Relaxed structures from a DFT study of gaseous Pt(OH)2; name: dihydroxoplatinum

They can include metastable forms and fragments. An ion may have rearranged or come apart. Learned potentials proposed many of the starting structures.

The neutral form of Pt(OH)2 (2 H, 2 O and 1 Pt atoms, triplet), relaxed in ωB97X-D3(BJ):
5
pbc="F F F"
Pt 0 0 0
O 1.585 -0.123 0.979
H 2.461 -0.043 0.594
O -1.585 0.123 -0.979
H -2.461 0.044 -0.594

The cation of Pt(OH)2 (2 H, 2 O and 1 Pt atoms, charge +1, doublet), relaxed in ωB97X-D3(BJ):
5
pbc="F F F"
Pt 0.009 -0.655 -0.03
O 1.429 -0.122 0.925
H 2.149 0.435 0.576
O -1.427 -0.08 -0.934
H -2.161 0.422 -0.537

The anion of Pt(OH)2 (2 H, 2 O and 1 Pt atoms, charge -1, doublet), relaxed in ωB97X-D3(BJ):
5
pbc="F F F"
Pt 0.134 -0.226 -0.188
O 0.208 0.998 -1.703
H -0.163 1.835 -1.405
O 0.105 -1.524 1.267
H -0.284 -1.083 2.029
